Relaxed structures from a DFT study of EtOH adsorbed on TiN(111), with a full layer of NH in the places of the next N

They can include metastable forms and reference structures, such as a clean host or a free molecule. Learned potentials proposed many of the starting structures, and made any amorphous part.

A slab (C2H18N48O13Ti48), relaxed in r2SCAN+rVV10 with the first 48 atoms held:
129
Lattice="10.3475 0 0 -5.1737 8.9612 0 0 0 31" pbc="T T F"
O 1.725 0 5
O 6.898 0 5
O -0.862 1.494 5
O 4.311 1.494 5
O 1.725 2.987 5
O 6.898 2.987 5
O -0.862 4.481 5
O 4.311 4.481 5
O -3.449 5.974 5
O 1.725 5.974 5
O -0.862 7.468 5
O 4.311 7.468 5
Ti 3.449 0 5.95
Ti 8.623 0 5.95
Ti 0.862 1.494 5.95
Ti 6.036 1.494 5.95
Ti -1.725 2.987 5.95
Ti 3.449 2.987 5.95
Ti 0.862 4.481 5.95
Ti 6.036 4.481 5.95
Ti -1.725 5.974 5.95
Ti 3.449 5.974 5.95
Ti -4.311 7.468 5.95
Ti 0.862 7.468 5.95
N 0 0 7.17
N 5.174 0 7.17
N 2.587 1.494 7.17
N 7.761 1.494 7.17
N 0 2.987 7.17
N 5.174 2.987 7.17
N -2.587 4.481 7.17
N 2.587 4.481 7.17
N 0 5.974 7.17
N 5.174 5.974 7.17
N -2.587 7.468 7.17
N 2.587 7.468 7.17
Ti 1.725 0 8.389
Ti 6.898 0 8.389
Ti -0.862 1.494 8.389
Ti 4.311 1.494 8.389
Ti 1.725 2.987 8.389
Ti 6.898 2.987 8.389
Ti -0.862 4.481 8.389
Ti 4.311 4.481 8.389
Ti -3.449 5.974 8.389
Ti 1.725 5.974 8.389
Ti -0.862 7.468 8.389
Ti 4.311 7.468 8.389
N 3.449 0 9.612
N 8.624 0 9.611
N 0.863 1.493 9.611
N 6.036 1.494 9.611
N -1.724 2.987 9.609
N 3.449 2.987 9.611
N 0.863 4.48 9.609
N 6.036 4.481 9.611
N -1.725 5.975 9.611
N 3.451 5.975 9.611
N -4.311 7.468 9.612
N 0.863 7.468 9.609
Ti 5.178 0 10.833
Ti 2.587 1.492 10.841
Ti 7.762 1.495 10.831
Ti -0.003 2.992 10.833
Ti 5.173 2.988 10.835
Ti 2.587 4.481 10.832
Ti 7.76 4.479 10.832
Ti 0.005 5.975 10.83
Ti 5.176 5.973 10.838
Ti -2.588 7.469 10.84
Ti 2.586 7.469 10.833
Ti -5.171 8.96 10.84
N -0.863 1.495 12.048
N 1.724 2.988 12.049
N -0.861 4.48 12.048
N -0.859 7.471 12.047
N 6.898 0 12.05
N 4.313 1.494 12.052
N 6.898 2.988 12.051
N 4.312 4.481 12.052
N 1.724 5.975 12.051
N 6.894 5.975 12.053
N 4.315 7.467 12.053
N -3.449 8.958 12.063
Ti 3.451 0.012 13.292
Ti 8.618 0.003 13.274
Ti 0.866 1.499 13.284
Ti 6.035 1.498 13.283
Ti -1.721 2.985 13.284
Ti 3.454 2.999 13.283
Ti 0.864 4.481 13.284
Ti 6.043 4.488 13.292
Ti -1.718 5.968 13.255
Ti 3.45 5.982 13.281
Ti -4.307 7.476 13.312
Ti 0.858 7.469 13.289
N 5.173 0 14.361
N 10.34 0.005 14.358
N 2.591 1.506 14.351
N 7.762 1.493 14.354
N 0 2.987 14.357
N 5.175 2.99 14.356
N -2.583 4.485 14.354
N 2.586 4.483 14.355
N -0.007 5.976 14.355
N 5.172 5.975 14.362
N -2.583 7.474 14.364
N 2.586 7.47 14.354
H -2.368 7.237 15.325
H 5.175 0.005 15.376
H 10.22 0.039 15.366
H 2.582 1.533 15.366
H 7.755 1.48 15.369
H 0.011 2.952 15.371
H 5.164 2.976 15.37
H -2.562 4.444 15.367
H 2.579 4.469 15.369
H 0.004 5.939 15.369
H 5.125 5.964 15.375
H 2.582 7.465 15.368
H -3.441 8.716 15.985
H -3.519 6.252 16.805
O 1.683 0.042 16.913
H -1.738 7.96 17.312
C -2.762 8.074 17.701
C -3.444 6.719 17.791
H 5.894 6.831 18.19
H -2.883 6.045 18.444
H -2.678 8.521 18.693

A slab (C2H18N48O13Ti48), relaxed in r2SCAN+rVV10 with the first 48 atoms held:
129
Lattice="10.3475 0 0 -5.1737 8.9612 0 0 0 31" pbc="T T F"
O 1.725 0 5
O 6.898 0 5
O -0.862 1.494 5
O 4.311 1.494 5
O 1.725 2.987 5
O 6.898 2.987 5
O -0.862 4.481 5
O 4.311 4.481 5
O -3.449 5.974 5
O 1.725 5.974 5
O -0.862 7.468 5
O 4.311 7.468 5
Ti 3.449 0 5.95
Ti 8.623 0 5.95
Ti 0.862 1.494 5.95
Ti 6.036 1.494 5.95
Ti -1.725 2.987 5.95
Ti 3.449 2.987 5.95
Ti 0.862 4.481 5.95
Ti 6.036 4.481 5.95
Ti -1.725 5.974 5.95
Ti 3.449 5.974 5.95
Ti -4.311 7.468 5.95
Ti 0.862 7.468 5.95
N 0 0 7.17
N 5.174 0 7.17
N 2.587 1.494 7.17
N 7.761 1.494 7.17
N 0 2.987 7.17
N 5.174 2.987 7.17
N -2.587 4.481 7.17
N 2.587 4.481 7.17
N 0 5.974 7.17
N 5.174 5.974 7.17
N -2.587 7.468 7.17
N 2.587 7.468 7.17
Ti 1.725 0 8.389
Ti 6.898 0 8.389
Ti -0.862 1.494 8.389
Ti 4.311 1.494 8.389
Ti 1.725 2.987 8.389
Ti 6.898 2.987 8.389
Ti -0.862 4.481 8.389
Ti 4.311 4.481 8.389
Ti -3.449 5.974 8.389
Ti 1.725 5.974 8.389
Ti -0.862 7.468 8.389
Ti 4.311 7.468 8.389
N 3.45 -0.001 9.611
N 8.623 0.001 9.61
N 0.862 1.494 9.609
N 6.036 1.494 9.61
N -1.725 2.988 9.612
N 3.45 2.987 9.609
N 0.862 4.481 9.611
N 6.037 4.481 9.612
N -1.724 5.974 9.613
N 3.449 5.974 9.609
N -4.311 7.468 9.611
N 0.861 7.468 9.611
Ti 0 0.003 10.829
Ti 5.174 -0.001 10.839
Ti 2.584 1.498 10.831
Ti 7.759 1.494 10.834
Ti 0 2.986 10.834
Ti 5.174 2.986 10.832
Ti -2.585 4.482 10.842
Ti 2.591 4.481 10.83
Ti -0.002 5.976 10.841
Ti 5.172 5.975 10.833
Ti -2.584 7.467 10.84
Ti 2.591 7.467 10.832
N 1.723 0.002 12.045
N 4.311 1.495 12.049
N 1.726 2.986 12.048
N 1.727 5.975 12.046
N 4.31 7.468 12.049
N 6.899 0.001 12.05
N -0.863 1.494 12.051
N 6.898 2.987 12.052
N -0.866 4.483 12.058
N 4.31 4.481 12.051
N -3.445 5.973 12.056
N -0.864 7.464 12.062
Ti 3.457 0.007 13.277
Ti 8.623 0.002 13.282
Ti 0.868 1.487 13.284
Ti 6.042 1.505 13.285
Ti -1.718 2.991 13.29
Ti 3.449 2.987 13.282
Ti 0.864 4.474 13.265
Ti 6.034 4.487 13.281
Ti -1.721 5.981 13.324
Ti 3.441 5.976 13.289
Ti 0.864 7.482 13.282
Ti 6.03 7.467 13.27
N 5.176 0.007 14.355
N 2.587 1.491 14.356
N 7.762 1.495 14.357
N 0.004 2.985 14.352
N 5.173 2.989 14.356
N 2.58 4.482 14.356
N 7.757 4.478 14.362
N 0.008 5.977 14.362
N 5.17 5.975 14.353
N -2.594 7.474 14.357
N 2.584 7.467 14.358
N -5.17 8.958 14.354
H 0.238 5.858 15.343
H 5.177 0.043 15.37
H 2.601 1.466 15.371
H 7.754 1.475 15.372
H 0.031 2.939 15.365
H 5.159 2.975 15.37
H 7.704 4.437 15.374
H 2.585 4.453 15.37
H 5.155 5.973 15.367
H 2.565 7.469 15.373
H -2.737 7.605 15.353
H 5.158 8.948 15.369
H -0.959 7.154 16.013
H -0.873 4.595 16.667
O -0.98 7.344 16.965
H -2.724 6.219 17.093
C -1.755 6.336 17.601
C -1.042 4.996 17.669
H -1.64 4.269 18.227
H -0.077 5.105 18.168
H -1.959 6.706 18.608

A slab (C2H18N48O13Ti48), relaxed in rev-vdW-DF2 with the first 48 atoms held:
129
Lattice="10.362 0 0 -5.181 8.9737 0 0 0 31.0434" pbc="T T F"
O 1.727 0 5.007
O 6.908 0 5.007
O -0.863 1.496 5.007
O 4.317 1.496 5.007
O 1.727 2.991 5.007
O 6.908 2.991 5.007
O -0.863 4.487 5.007
O 4.317 4.487 5.007
O -3.454 5.982 5.007
O 1.727 5.982 5.007
O -0.863 7.479 5.007
O 4.317 7.479 5.007
Ti 3.454 0 5.958
Ti 8.635 0 5.958
Ti 0.863 1.496 5.958
Ti 6.045 1.496 5.958
Ti -1.727 2.991 5.958
Ti 3.454 2.991 5.958
Ti 0.863 4.487 5.958
Ti 6.045 4.487 5.958
Ti -1.727 5.982 5.958
Ti 3.454 5.982 5.958
Ti -4.317 7.479 5.958
Ti 0.863 7.479 5.958
N 0 0 7.18
N 5.181 0 7.18
N 2.591 1.496 7.18
N 7.772 1.496 7.18
N 0 2.991 7.18
N 5.181 2.991 7.18
N -2.591 4.487 7.18
N 2.591 4.487 7.18
N 0 5.982 7.18
N 5.181 5.982 7.18
N -2.591 7.479 7.18
N 2.591 7.479 7.18
Ti 1.727 0 8.401
Ti 6.908 0 8.401
Ti -0.863 1.496 8.401
Ti 4.317 1.496 8.401
Ti 1.727 2.991 8.401
Ti 6.908 2.991 8.401
Ti -0.863 4.487 8.401
Ti 4.317 4.487 8.401
Ti -3.454 5.982 8.401
Ti 1.727 5.982 8.401
Ti -0.863 7.479 8.401
Ti 4.317 7.479 8.401
N 3.454 0.001 9.623
N 8.636 0.001 9.622
N 0.864 1.497 9.623
N 6.045 1.497 9.624
N -1.727 2.993 9.624
N 3.455 2.992 9.624
N 0.864 4.487 9.623
N 6.045 4.487 9.626
N -1.727 5.982 9.625
N 3.455 5.982 9.624
N -4.317 7.477 9.624
N 0.864 7.478 9.622
Ti 0 0.004 10.846
Ti 2.591 1.494 10.848
Ti 7.774 1.497 10.849
Ti 0.002 2.994 10.849
Ti 0.003 5.984 10.848
Ti 2.59 7.484 10.846
Ti -0.001 8.972 10.846
Ti 5.183 2.995 10.857
Ti -2.59 4.487 10.857
Ti 2.593 4.487 10.853
Ti 5.183 5.981 10.856
Ti -2.589 7.481 10.85
N 1.729 0.003 12.066
N 6.91 -0.001 12.063
N -0.862 1.497 12.066
N 4.316 1.495 12.063
N 1.727 2.992 12.066
N 6.908 2.996 12.073
N -0.862 4.487 12.068
N 4.322 4.486 12.078
N 1.726 5.984 12.064
N 6.907 5.979 12.073
N -0.863 7.48 12.067
N 4.317 7.481 12.061
Ti 3.463 0.011 13.303
Ti 0.868 1.5 13.297
Ti 6.056 1.493 13.279
Ti -1.727 2.989 13.303
Ti 3.448 3.001 13.299
Ti 0.857 4.491 13.3
Ti 6.042 4.491 13.341
Ti -1.726 5.991 13.296
Ti 3.45 5.983 13.289
Ti -4.308 7.487 13.286
Ti 0.868 7.481 13.297
Ti 3.463 8.968 13.298
N 5.186 0.007 14.381
N 2.594 1.499 14.384
N 7.773 1.492 14.377
N -0.001 2.992 14.383
N 5.176 2.988 14.391
N -2.586 4.489 14.387
N 2.585 4.49 14.38
N 0 5.985 14.382
N 5.181 5.995 14.38
N -2.587 7.483 14.378
N 2.595 7.477 14.381
N -5.179 8.971 14.38
H 0.004 -0.001 15.404
H 7.785 1.441 15.399
H 2.585 1.505 15.408
H 5.164 2.705 15.375
H 0.005 2.981 15.407
H -2.532 4.499 15.408
H 2.551 4.503 15.404
H 0.005 5.981 15.406
H 5.108 6.16 15.388
H 2.593 7.448 15.405
H -2.594 7.486 15.402
H 0.012 8.953 15.405
H 4.709 4.381 16.095
H 6.863 3.017 16.791
O 4.556 4.548 17.05
H 6.431 5.471 17.154
C 5.826 4.708 17.685
C 6.609 3.405 17.79
H 6.018 2.643 18.32
H 7.55 3.561 18.342
H 5.609 5.104 18.689

A slab (C2H18N48O13Ti48), relaxed in vdW-DF2 with the first 48 atoms held:
129
Lattice="10.6041 0 0 -5.3021 9.1834 0 0 0 31.7688" pbc="T T F"
O 1.768 0 5.124
O 7.069 0 5.124
O -0.883 1.531 5.124
O 4.418 1.531 5.124
O 1.768 3.061 5.124
O 7.069 3.061 5.124
O -0.883 4.592 5.124
O 4.418 4.592 5.124
O -3.535 6.122 5.124
O 1.768 6.122 5.124
O -0.883 7.653 5.124
O 4.418 7.653 5.124
Ti 3.534 0 6.098
Ti 8.837 0 6.098
Ti 0.883 1.531 6.098
Ti 6.186 1.531 6.098
Ti -1.768 3.061 6.098
Ti 3.534 3.061 6.098
Ti 0.883 4.592 6.098
Ti 6.186 4.592 6.098
Ti -1.768 6.122 6.098
Ti 3.534 6.122 6.098
Ti -4.418 7.653 6.098
Ti 0.883 7.653 6.098
N 0 0 7.348
N 5.302 0 7.348
N 2.651 1.531 7.348
N 7.953 1.531 7.348
N 0 3.061 7.348
N 5.302 3.061 7.348
N -2.651 4.592 7.348
N 2.651 4.592 7.348
N 0 6.122 7.348
N 5.302 6.122 7.348
N -2.651 7.653 7.348
N 2.651 7.653 7.348
Ti 1.768 0 8.597
Ti 7.069 0 8.597
Ti -0.883 1.531 8.597
Ti 4.418 1.531 8.597
Ti 1.768 3.061 8.597
Ti 7.069 3.061 8.597
Ti -0.883 4.592 8.597
Ti 4.418 4.592 8.597
Ti -3.535 6.122 8.597
Ti 1.768 6.122 8.597
Ti -0.883 7.653 8.597
Ti 4.418 7.653 8.597
N 3.535 0.001 9.846
N 8.837 0.001 9.846
N 0.884 1.532 9.847
N 6.186 1.532 9.848
N -1.768 3.063 9.848
N 3.535 3.062 9.848
N 0.884 4.592 9.847
N 6.186 4.592 9.849
N -1.768 6.122 9.849
N 3.535 6.122 9.848
N -4.418 7.652 9.848
N 0.884 7.653 9.846
Ti -0.001 0.004 11.098
Ti 2.651 1.528 11.102
Ti 7.956 1.531 11.101
Ti 0.002 3.065 11.102
Ti 5.303 3.066 11.109
Ti -2.651 4.592 11.109
Ti 2.652 4.592 11.106
Ti 0.003 6.123 11.101
Ti 5.303 6.121 11.108
Ti -2.649 7.657 11.102
Ti 2.65 7.66 11.1
Ti -0.002 9.181 11.098
N 1.768 0.002 12.344
N 7.07 -0.001 12.343
N -0.883 1.531 12.345
N 4.416 1.529 12.342
N 1.767 3.061 12.345
N -0.883 4.592 12.346
N 1.766 6.124 12.344
N -0.883 7.654 12.346
N 4.417 7.656 12.341
N 7.07 3.065 12.35
N 4.421 4.591 12.356
N 7.069 6.12 12.35
Ti 3.543 0.01 13.62
Ti 0.887 1.535 13.612
Ti 6.195 1.528 13.593
Ti 3.53 3.07 13.617
Ti 8.835 3.06 13.617
Ti 0.876 4.595 13.615
Ti 6.184 4.596 13.649
Ti -1.767 6.13 13.611
Ti 3.531 6.123 13.607
Ti -4.409 7.662 13.6
Ti 0.887 7.655 13.614
Ti 3.542 9.18 13.618
N 5.305 0.004 14.694
N 2.653 1.532 14.697
N 7.953 1.528 14.692
N -0.001 3.062 14.695
N 5.299 3.055 14.699
N -2.649 4.593 14.701
N 2.645 4.594 14.694
N 0 6.123 14.695
N 5.302 6.133 14.694
N -2.65 7.657 14.692
N 2.653 7.652 14.695
N -5.301 9.181 14.693
H 2.646 1.537 15.717
H 7.954 1.501 15.711
H 5.299 2.861 15.699
H 0.003 3.054 15.715
H -2.606 4.599 15.719
H 2.598 4.607 15.713
H 0.002 6.122 15.714
H 5.263 6.272 15.702
H 2.653 7.631 15.715
H -2.654 7.659 15.712
H -5.297 9.182 15.713
H 0.01 9.177 15.713
H 4.707 4.517 16.605
H 6.928 3.167 17.272
O 4.573 4.663 17.558
H 6.445 5.615 17.637
C 5.876 4.847 18.18
C 6.684 3.547 18.268
H 6.117 2.782 18.802
H 7.623 3.72 18.802
H 5.661 5.232 19.177
